Relaxed crystal structures

LaBiOS2 (P4/nmm), relaxed in r2SCANh:
{"group": "P4/nmm", "origin": 2, "cell": {"a": 4.036, "c": 14.116}, "sites": [["La", "2c", 0.25, 0.25, 0.0884], ["Bi", "2c", 0.25, 0.25, 0.6322], ["S", "2c", 0.25, 0.25, 0.3891], ["S", "2c", 0.25, 0.25, 0.8081], ["O", "2a", 0.75, 0.25, 0]]}

TlLaOS2 (P4/nmm), relaxed in r2SCANh:
{"group": "P4/nmm", "origin": 2, "cell": {"a": 4.118, "c": 12.795}, "sites": [["La", "2c", 0.25, 0.25, 0.0954], ["Tl", "2c", 0.25, 0.25, 0.6062], ["S", "2c", 0.25, 0.25, 0.4125], ["S", "2c", 0.25, 0.25, 0.7942], ["O", "2a", 0.75, 0.25, 0]]}

La3BiO2S4 (P4/nmm), relaxed in r2SCANh:
{"group": "P4/nmm", "origin": 2, "cell": {"a": 4.066, "c": 28.589}, "sites": [["La", "2c", 0.25, 0.25, 0.0432], ["La", "2c", 0.25, 0.25, 0.3118], ["La", "2c", 0.25, 0.25, 0.5429], ["Bi", "2c", 0.25, 0.25, 0.8182], ["S", "2c", 0.25, 0.25, 0.9054], ["S", "2c", 0.25, 0.25, 0.195], ["S", "2c", 0.25, 0.25, 0.7062], ["S", "2c", 0.25, 0.25, 0.4027], ["O", "2a", 0.75, 0.25, 0], ["O", "2b", 0.75, 0.25, 0.5]]}

LaAuOS (P4/nmm), relaxed in r2SCANh:
{"group": "P4/nmm", "origin": 2, "cell": {"a": 4.062, "c": 9.029}, "sites": [["Au", "2a", 0.75, 0.25, 0], ["La", "2c", 0.25, 0.25, 0.3633], ["O", "2b", 0.75, 0.25, 0.5], ["S", "2c", 0.25, 0.25, 0.802]]}

La2TiO4S (P4/nmm), relaxed in r2SCANh:
{"group": "P4/nmm", "origin": 2, "cell": {"a": 3.923, "c": 16.088}, "sites": [["O", "2a", 0.75, 0.25, 0], ["La", "2c", 0.25, 0.25, 0.0794], ["O", "2c", 0.25, 0.25, 0.8581], ["Ti", "2c", 0.25, 0.25, 0.751], ["O", "4f", 0.75, 0.25, 0.2728], ["La", "2c", 0.25, 0.25, 0.3766], ["S", "2c", 0.25, 0.25, 0.5693]]}

La4Ti3O9S3 (P4/nmm), relaxed in r2SCANh:
{"group": "P4/nmm", "origin": 2, "cell": {"a": 3.901, "c": 39.533}, "sites": [["O", "2a", 0.75, 0.25, 0], ["La", "2c", 0.25, 0.25, 0.0326], ["O", "2c", 0.25, 0.25, 0.9416], ["Ti", "2c", 0.25, 0.25, 0.8979], ["O", "4f", 0.75, 0.25, 0.1121], ["La", "2c", 0.25, 0.25, 0.1546], ["S", "2c", 0.25, 0.25, 0.8232], ["S", "2c", 0.25, 0.25, 0.2336], ["La", "2c", 0.25, 0.25, 0.7443], ["O", "4f", 0.75, 0.25, 0.2971], ["Ti", "2c", 0.25, 0.25, 0.3074], ["O", "2c", 0.25, 0.25, 0.3525], ["Ti", "2c", 0.25, 0.25, 0.3977], ["O", "4f", 0.75, 0.25, 0.408], ["La", "2c", 0.25, 0.25, 0.5506], ["S", "2c", 0.25, 0.25, 0.4714]]}

La4Ti3O9S3 (P4/nmm), relaxed in r2SCANh:
{"group": "P4/nmm", "origin": 2, "cell": {"a": 3.883, "c": 40.357}, "sites": [["O", "2a", 0.75, 0.25, 0], ["La", "2c", 0.25, 0.25, 0.0323], ["S", "2c", 0.25, 0.25, 0.9287], ["Ti", "2c", 0.25, 0.25, 0.8729], ["O", "4f", 0.75, 0.25, 0.137], ["La", "2c", 0.25, 0.25, 0.1779], ["S", "2c", 0.25, 0.25, 0.8001], ["S", "2c", 0.25, 0.25, 0.2558], ["La", "2c", 0.25, 0.25, 0.7223], ["O", "4f", 0.75, 0.25, 0.3185], ["Ti", "2c", 0.25, 0.25, 0.3289], ["O", "2c", 0.25, 0.25, 0.3731], ["Ti", "2c", 0.25, 0.25, 0.4174], ["O", "4f", 0.75, 0.25, 0.4266], ["La", "2c", 0.25, 0.25, 0.5348], ["O", "2c", 0.25, 0.25, 0.4762]]}

La4Ti3O9S3 (P4/nmm), relaxed in r2SCANh:
{"group": "P4/nmm", "origin": 2, "cell": {"a": 3.891, "c": 40.852}, "sites": [["O", "2a", 0.75, 0.25, 0], ["La", "2c", 0.25, 0.25, 0.0319], ["S", "2c", 0.25, 0.25, 0.9297], ["Ti", "2c", 0.25, 0.25, 0.8745], ["O", "4f", 0.75, 0.25, 0.1353], ["La", "2c", 0.25, 0.25, 0.1756], ["S", "2c", 0.25, 0.25, 0.8028], ["S", "2c", 0.25, 0.25, 0.2525], ["La", "2c", 0.25, 0.25, 0.726], ["O", "4f", 0.75, 0.25, 0.3142], ["Ti", "2c", 0.25, 0.25, 0.3243], ["O", "2c", 0.25, 0.25, 0.368], ["Ti", "2c", 0.25, 0.25, 0.4115], ["O", "4f", 0.75, 0.25, 0.4238], ["La", "2c", 0.25, 0.25, 0.5323], ["O", "2b", 0.75, 0.25, 0.5]]}
